Relaxed crystal structures

Y4Cu2Cd3 (P2/m), relaxed in r2SCAN:
{"group": "P2/m", "cell": {"a": 7.385, "b": 3.646, "c": 8.152, "beta": 106.79}, "sites": [["Y", "2m", 0.0718, 0, 0.7141], ["Y", "2m", 0.3903, 0, 0.195], ["Cu", "2n", 0.3436, 0.5, 0.8976], ["Cd", "1b", 0, 0.5, 0], ["Cd", "2n", 0.3003, 0.5, 0.5111]]}

Nb6CuCd (Pm-3), relaxed in r2SCAN:
{"group": "Pm-3", "cell": {"a": 5.193}, "sites": [["Cu", "1a", 0, 0, 0], ["Cd", "1b", 0.5, 0.5, 0.5], ["Nb", "6f", 0.2426, 0, 0.5]]}

La6YCd (Fm-3m), relaxed in r2SCAN:
{"group": "Fm-3m", "cell": {"a": 10.306}, "sites": [["Y", "4a", 0, 0, 0], ["Cd", "4b", 0.5, 0.5, 0.5], ["La", "24d", 0, 0.25, 0.25]]}

La6YCd (Fm-3m), relaxed in PBEsol:
{"group": "Fm-3m", "cell": {"a": 10.045}, "sites": [["Y", "4a", 0, 0, 0], ["Cd", "4b", 0.5, 0.5, 0.5], ["La", "24d", 0, 0.25, 0.25]]}

Ti6CuCd (Pm-3), relaxed in r2SCAN:
{"group": "Pm-3", "cell": {"a": 5.097}, "sites": [["Cu", "1a", 0, 0, 0], ["Cd", "1b", 0.5, 0.5, 0.5], ["Ti", "6f", 0.2405, 0, 0.5]]}

Nb8CuCd (P4mm), relaxed in r2SCAN:
{"group": "P4mm", "cell": {"a": 3.331, "c": 15.937}, "sites": [["Cu", "1a", 0, 0, 0], ["Nb", "1b", 0.5, 0.5, 0.094], ["Nb", "1a", 0, 0, 0.1885], ["Nb", "1b", 0.5, 0.5, 0.2905], ["Nb", "1a", 0, 0, 0.3964], ["Nb", "1b", 0.5, 0.5, 0.4949], ["Nb", "1a", 0, 0, 0.6008], ["Nb", "1b", 0.5, 0.5, 0.7031], ["Nb", "1a", 0, 0, 0.7945], ["Cd", "1b", 0.5, 0.5, 0.9087]]}

YRh4Cd (P63mc), relaxed in r2SCAN:
{"group": "P6_3mc", "cell": {"a": 5.227, "c": 8.527}, "sites": [["Y", "2b", "1/3", "2/3", 0.0625], ["Cd", "2b", "1/3", "2/3", 0.4327], ["Rh", "2a", 0, 0, -0.0147], ["Rh", "6c", 0.83, 0.17, 0.242]]}

Y2Rh3Cu (R-3m), relaxed in PBEsol:
{"group": "R-3m", "cell": {"a": 5.352, "c": 12.202}, "sites": [["Cu", "3a", 0, 0, 0], ["Y", "6c", 0, 0, 0.3727], ["Rh", "9d", 0.5, 0, 0.5]]}

La6YCd (R32), relaxed in r2SCAN:
{"group": "R32", "cell": {"a": 7.302, "c": 17.916}, "sites": [["Y", "3a", 0, 0, 0], ["Cd", "3b", 0, 0, 0.5], ["La", "9d", 0.5142, 0, 0], ["La", "9e", 0.4563, 0, 0.5]]}

La6YCd (I-42m), relaxed in r2SCAN:
{"group": "I-42m", "cell": {"a": 7.303, "c": 10.332}, "sites": [["Cd", "2a", 0, 0, 0], ["Y", "2b", 0, 0, 0.5], ["La", "4c", 0, 0.5, 0], ["La", "8i", 0.2281, 0.2281, 0.239]]}

La6YCd (P4mm), relaxed in r2SCAN:
{"group": "P4mm", "cell": {"a": 3.802, "c": 19.711}, "sites": [["Cd", "1a", 0, 0, 0], ["Y", "1b", 0.5, 0.5, 0.0888], ["La", "1a", 0, 0, 0.217], ["La", "1b", 0.5, 0.5, 0.3516], ["La", "1a", 0, 0, 0.4867], ["La", "1b", 0.5, 0.5, 0.6224], ["La", "1a", 0, 0, 0.7566], ["La", "1b", 0.5, 0.5, 0.8919]]}

La6YCd (P-62c), relaxed in r2SCAN:
{"group": "P-62c", "cell": {"a": 7.329, "c": 11.819}, "sites": [["Cd", "2a", 0, 0, 0], ["Y", "2c", "1/3", "2/3", 0.25], ["La", "6g", 0.5503, 0, 0], ["La", "6h", 0.8238, 0.6839, 0.25]]}

La6YCd (P-6), relaxed in r2SCAN:
{"group": "P-6", "cell": {"a": 7.351, "c": 5.927}, "sites": [["Cd", "1a", 0, 0, 0], ["Y", "1d", "1/3", "2/3", 0.5], ["La", "3j", 0.5469, 0.9835, 0], ["La", "3k", 0.8041, 0.6834, 0.5]]}

La4YCu (Cmcm), relaxed in r2SCAN:
{"group": "Cmcm", "cell": {"a": 3.838, "b": 12.509, "c": 16.379}, "sites": [["Y", "4c", 0, 0.304, 0.25], ["Cu", "4c", 0, 0.98, 0.25], ["La", "8f", 0, 0.5897, 0.1362], ["La", "8f", 0, 0.8596, 0.0572]]}

La8YCd (P4/m), relaxed in r2SCAN:
{"group": "P4/m", "cell": {"a": 8.231, "c": 5.178}, "sites": [["La", "4j", 0.2001, 0.4007, 0], ["La", "4k", 0.1139, 0.7002, 0.5], ["Y", "1a", 0, 0, 0], ["Cd", "1d", 0.5, 0.5, 0.5]]}

La6CuCd2 (P-62m), relaxed in PBEsol:
{"group": "P-62m", "cell": {"a": 8.943, "c": 3.785}, "sites": [["Cu", "1b", 0, 0, 0.5], ["Cd", "2c", "1/3", "2/3", 0], ["La", "3f", 0.2497, 0, 0], ["La", "3g", 0.6001, 0, 0.5]]}

La5CuCd2 (I4/mcm), relaxed in PBEsol:
{"group": "I4/mcm", "cell": {"a": 12.41, "c": 5.98}, "sites": [["Cu", "4a", 0, 0, 0.25], ["La", "4b", 0, 0.5, 0.25], ["Cd", "8h", 0.1649, 0.6649, 0], ["La", "16k", 0.079, 0.2099, 0]]}

Zr6CuCd2 (P-62m), relaxed in PBEsol:
{"group": "P-62m", "cell": {"a": 8.057, "c": 3.31}, "sites": [["Cu", "1b", 0, 0, 0.5], ["Cd", "2c", "1/3", "2/3", 0], ["Zr", "3f", 0.2587, 0, 0], ["Zr", "3g", 0.6128, 0, 0.5]]}

La6CuCd (P-6), relaxed in r2SCAN:
{"group": "P-6", "cell": {"a": 7.195, "c": 5.585}, "sites": [["Cd", "1a", 0, 0, 0], ["Cu", "1d", "1/3", "2/3", 0.5], ["La", "3j", 0.5304, 0.9749, 0], ["La", "3k", 0.7478, 0.6863, 0.5]]}
